Relaxed surfaces of Ni6SnSb (P4/mmm)

Miller indices refer to the conventional cell with roughly a = 3.7 Å, c = 7.4 Å. A slab's termination, or an adsorbate's site, needn't be the most stable one. Unless it was free, the lattice is the bulk crystal's, which may come from another functional.

A (112) slab (24 Ni, 4 Sb and 4 Sn atoms), relaxed in RPBE:
32
Lattice="5.3261 0 0 0 9.2279 0 0 0 20.82" pbc="T T F"
Sb 0 1.552 6.944
Sn 2.663 6.155 6.906
Ni 2.663 1.567 7.241
Ni 1.36 3.831 7.256
Ni 3.967 3.831 7.256
Ni 0 6.191 7.272
Ni 1.305 8.454 7.259
Ni 4.021 8.454 7.259
Ni 0 0.026 9.319
Sb 2.663 0.004 9.344
Ni 1.305 2.279 9.302
Ni 4.021 2.279 9.302
Ni 2.663 4.65 9.304
Ni 1.351 6.925 9.319
Ni 3.975 6.925 9.319
Sn 0 4.613 9.371
Sn 2.663 3.083 11.449
Ni 1.312 0.772 11.501
Ni 4.014 0.772 11.501
Ni 0 3.047 11.517
Ni 1.358 5.417 11.518
Ni 3.968 5.417 11.518
Sb 0 7.692 11.476
Ni 2.663 7.671 11.501
Ni 2.663 1.506 13.548
Ni 1.304 3.866 13.564
Ni 4.023 3.866 13.564
Ni 0 6.13 13.579
Ni 1.358 8.47 13.561
Ni 3.968 8.47 13.561
Sn 0 1.541 13.914
Sb 2.663 6.145 13.876

A (112) slab with H added as an adsorbate (1 H, 48 Ni, 8 Sb and 8 Sn atoms), relaxed in RPBE with the first 32 atoms held:
65
Lattice="-10.6522 0 0 -5.3261 -9.2279 0 0 0 20.82" pbc="T T F"
Sb -10.652 -7.676 5.694
Sb -5.326 -7.676 5.694
Sn -7.989 -3.073 5.656
Sn -2.663 -3.073 5.656
Ni -13.315 -7.661 5.991
Ni -7.989 -7.661 5.991
Ni -12.012 -5.397 6.006
Ni -9.293 -5.397 6.006
Ni -6.686 -5.397 6.006
Ni -3.967 -5.397 6.006
Ni -10.652 -3.037 6.022
Ni -5.326 -3.037 6.022
Ni -9.347 -0.774 6.009
Ni -6.631 -0.774 6.009
Ni -4.021 -0.774 6.009
Ni -1.305 -0.774 6.009
Sb -13.315 -9.224 8.094
Ni -10.652 -9.202 8.069
Sb -7.989 -9.224 8.094
Ni -5.326 -9.202 8.069
Ni -11.957 -6.949 8.052
Ni -9.347 -6.949 8.052
Ni -6.631 -6.949 8.052
Ni -4.021 -6.949 8.052
Sn -10.652 -4.615 8.121
Ni -7.989 -4.578 8.054
Sn -5.326 -4.615 8.121
Ni -2.663 -4.578 8.054
Ni -9.301 -2.303 8.069
Ni -6.677 -2.303 8.069
Ni -3.975 -2.303 8.069
Ni -1.351 -2.303 8.069
Ni -14.663 -8.459 10.244
Ni -11.968 -8.459 10.244
Sn -13.315 -6.144 10.195
Sn -7.989 -6.146 10.191
Ni -7.989 -1.555 10.245
Ni -2.663 -1.556 10.249
Sb -10.654 -1.538 10.22
Sb -5.324 -1.538 10.22
Ni -9.333 -8.453 10.26
Ni -6.645 -8.453 10.26
Ni -10.646 -6.175 10.273
Ni -5.332 -6.175 10.273
Ni -12.01 -3.811 10.265
Ni -9.297 -3.823 10.278
Ni -6.681 -3.823 10.278
Ni -3.968 -3.811 10.265
Ni -13.315 -7.721 12.293
Ni -11.953 -5.356 12.31
Ni -4.026 -5.356 12.31
Ni -10.654 -3.103 12.327
Ni -5.324 -3.103 12.327
Ni -9.304 -0.759 12.308
Ni -6.674 -0.759 12.308
Ni -3.966 -0.759 12.308
Ni -1.36 -0.759 12.308
Ni -7.989 -7.687 12.354
Ni -9.313 -5.38 12.373
Ni -6.665 -5.38 12.373
Sn -10.673 -7.695 12.628
Sn -5.305 -7.695 12.628
Sb -2.663 -3.081 12.62
Sb -7.989 -3.047 12.587
H -7.989 -6.168 13.18

A (112) slab with H added as an adsorbate (1 H, 48 Ni, 8 Sb and 8 Sn atoms), relaxed in RPBE with the first 32 atoms held:
65
Lattice="-10.6522 0 0 -5.3261 -9.2279 0 0 0 20.82" pbc="T T F"
Sb -10.652 -7.676 5.694
Sb -5.326 -7.676 5.694
Sn -7.989 -3.073 5.656
Sn -2.663 -3.073 5.656
Ni -13.315 -7.661 5.991
Ni -7.989 -7.661 5.991
Ni -12.012 -5.397 6.006
Ni -9.293 -5.397 6.006
Ni -6.686 -5.397 6.006
Ni -3.967 -5.397 6.006
Ni -10.652 -3.037 6.022
Ni -5.326 -3.037 6.022
Ni -9.347 -0.774 6.009
Ni -6.631 -0.774 6.009
Ni -4.021 -0.774 6.009
Ni -1.305 -0.774 6.009
Sb -13.315 -9.224 8.094
Ni -10.652 -9.202 8.069
Sb -7.989 -9.224 8.094
Ni -5.326 -9.202 8.069
Ni -11.957 -6.949 8.052
Ni -9.347 -6.949 8.052
Ni -6.631 -6.949 8.052
Ni -4.021 -6.949 8.052
Sn -10.652 -4.615 8.121
Ni -7.989 -4.578 8.054
Sn -5.326 -4.615 8.121
Ni -2.663 -4.578 8.054
Ni -9.301 -2.303 8.069
Ni -6.677 -2.303 8.069
Ni -3.975 -2.303 8.069
Ni -1.351 -2.303 8.069
Sn -13.316 -6.145 10.196
Sn -7.986 -6.145 10.195
Sb -10.651 -1.531 10.222
Sb -5.325 -1.534 10.207
Ni -14.664 -8.457 10.251
Ni -11.964 -8.465 10.26
Ni -9.339 -8.464 10.261
Ni -6.64 -8.459 10.251
Ni -10.652 -6.178 10.258
Ni -5.325 -6.181 10.267
Ni -12.006 -3.813 10.258
Ni -9.297 -3.812 10.26
Ni -6.672 -3.807 10.279
Ni -3.978 -3.807 10.278
Ni -7.978 -1.551 10.265
Ni -2.673 -1.553 10.265
Ni -13.315 -7.724 12.298
Ni -7.987 -7.724 12.298
Ni -11.958 -5.369 12.311
Ni -9.344 -5.369 12.31
Ni -6.623 -5.361 12.315
Ni -4.026 -5.36 12.315
Ni -10.652 -3.09 12.325
Ni -9.291 -0.756 12.313
Ni -1.36 -0.757 12.313
Ni -5.324 -3.059 12.389
Ni -6.652 -0.778 12.368
Ni -3.998 -0.778 12.369
Sn -10.651 -7.665 12.631
Sb -8.017 -3.105 12.588
Sb -2.634 -3.104 12.59
Sn -5.325 -7.688 12.658
H -5.325 -1.518 13.204

A (112) slab with Cl added as an adsorbate (1 Cl, 48 Ni, 8 Sb and 8 Sn atoms), relaxed in RPBE with the first 32 atoms held:
65
Lattice="-10.6522 0 0 -5.3261 -9.2279 0 0 0 20.82" pbc="T T F"
Sb -10.652 -7.676 5.694
Sb -5.326 -7.676 5.694
Sn -7.989 -3.073 5.656
Sn -2.663 -3.073 5.656
Ni -13.315 -7.661 5.991
Ni -7.989 -7.661 5.991
Ni -12.012 -5.397 6.006
Ni -9.293 -5.397 6.006
Ni -6.686 -5.397 6.006
Ni -3.967 -5.397 6.006
Ni -10.652 -3.037 6.022
Ni -5.326 -3.037 6.022
Ni -9.347 -0.774 6.009
Ni -6.631 -0.774 6.009
Ni -4.021 -0.774 6.009
Ni -1.305 -0.774 6.009
Sb -13.315 -9.224 8.094
Ni -10.652 -9.202 8.069
Sb -7.989 -9.224 8.094
Ni -5.326 -9.202 8.069
Ni -11.957 -6.949 8.052
Ni -9.347 -6.949 8.052
Ni -6.631 -6.949 8.052
Ni -4.021 -6.949 8.052
Sn -10.652 -4.615 8.121
Ni -7.989 -4.578 8.054
Sn -5.326 -4.615 8.121
Ni -2.663 -4.578 8.054
Ni -9.301 -2.303 8.069
Ni -6.677 -2.303 8.069
Ni -3.975 -2.303 8.069
Ni -1.351 -2.303 8.069
Ni -14.659 -8.462 10.225
Ni -11.972 -8.462 10.225
Sn -13.315 -6.141 10.189
Sn -7.989 -6.147 10.23
Ni -7.989 -1.554 10.229
Ni -2.663 -1.554 10.249
Sb -10.657 -1.54 10.216
Sb -5.321 -1.54 10.216
Ni -9.325 -8.449 10.265
Ni -6.653 -8.449 10.265
Ni -10.64 -6.168 10.276
Ni -5.338 -6.168 10.276
Ni -12.01 -3.81 10.265
Ni -9.3 -3.836 10.287
Ni -6.678 -3.836 10.287
Ni -3.968 -3.81 10.265
Ni -13.315 -7.722 12.277
Ni -11.968 -5.354 12.311
Ni -4.01 -5.354 12.311
Ni -10.663 -3.092 12.331
Ni -5.316 -3.092 12.331
Ni -9.304 -0.755 12.294
Ni -6.674 -0.755 12.294
Ni -3.973 -0.769 12.311
Ni -1.353 -0.769 12.311
Ni -7.989 -7.73 12.391
Ni -9.351 -5.358 12.408
Ni -6.627 -5.358 12.408
Sb -7.989 -3.003 12.538
Sn -10.704 -7.707 12.575
Sn -5.274 -7.707 12.575
Sb -2.663 -3.078 12.617
Cl -7.989 -6.172 14.18

A (112) slab with Cl added as an adsorbate (1 Cl, 48 Ni, 8 Sb and 8 Sn atoms), relaxed in RPBE with the first 32 atoms held:
65
Lattice="-10.6522 0 0 -5.3261 -9.2279 0 0 0 20.82" pbc="T T F"
Sb -10.652 -7.676 5.694
Sb -5.326 -7.676 5.694
Sn -7.989 -3.073 5.656
Sn -2.663 -3.073 5.656
Ni -13.315 -7.661 5.991
Ni -7.989 -7.661 5.991
Ni -12.012 -5.397 6.006
Ni -9.293 -5.397 6.006
Ni -6.686 -5.397 6.006
Ni -3.967 -5.397 6.006
Ni -10.652 -3.037 6.022
Ni -5.326 -3.037 6.022
Ni -9.347 -0.774 6.009
Ni -6.631 -0.774 6.009
Ni -4.021 -0.774 6.009
Ni -1.305 -0.774 6.009
Sb -13.315 -9.224 8.094
Ni -10.652 -9.202 8.069
Sb -7.989 -9.224 8.094
Ni -5.326 -9.202 8.069
Ni -11.957 -6.949 8.052
Ni -9.347 -6.949 8.052
Ni -6.631 -6.949 8.052
Ni -4.021 -6.949 8.052
Sn -10.652 -4.615 8.121
Ni -7.989 -4.578 8.054
Sn -5.326 -4.615 8.121
Ni -2.663 -4.578 8.054
Ni -9.301 -2.303 8.069
Ni -6.677 -2.303 8.069
Ni -3.975 -2.303 8.069
Ni -1.351 -2.303 8.069
Ni -5.325 -6.172 10.237
Sn -13.309 -6.146 10.191
Sn -7.993 -6.147 10.191
Ni -6.677 -3.813 10.239
Ni -3.973 -3.813 10.239
Sb -10.651 -1.533 10.242
Sb -5.325 -1.528 10.218
Ni -14.663 -8.473 10.266
Ni -11.965 -8.459 10.251
Ni -9.337 -8.459 10.251
Ni -6.638 -8.473 10.266
Ni -10.651 -6.183 10.266
Ni -11.985 -3.805 10.287
Ni -9.317 -3.806 10.287
Ni -8.008 -1.546 10.276
Ni -2.641 -1.546 10.276
Ni -13.302 -7.712 12.299
Ni -7.997 -7.713 12.299
Ni -11.953 -5.378 12.317
Ni -9.347 -5.379 12.316
Ni -6.626 -5.369 12.293
Ni -4.022 -5.368 12.294
Ni -5.324 -3.089 12.311
Ni -6.671 -0.756 12.316
Ni -3.977 -0.756 12.316
Ni -10.649 -3.102 12.423
Ni -9.288 -0.752 12.405
Ni -1.36 -0.754 12.405
Sb -7.926 -3.129 12.54
Sb -2.721 -3.129 12.539
Sn -5.324 -7.631 12.576
Sn -10.65 -7.692 12.659
Cl -10.65 -1.519 14.189
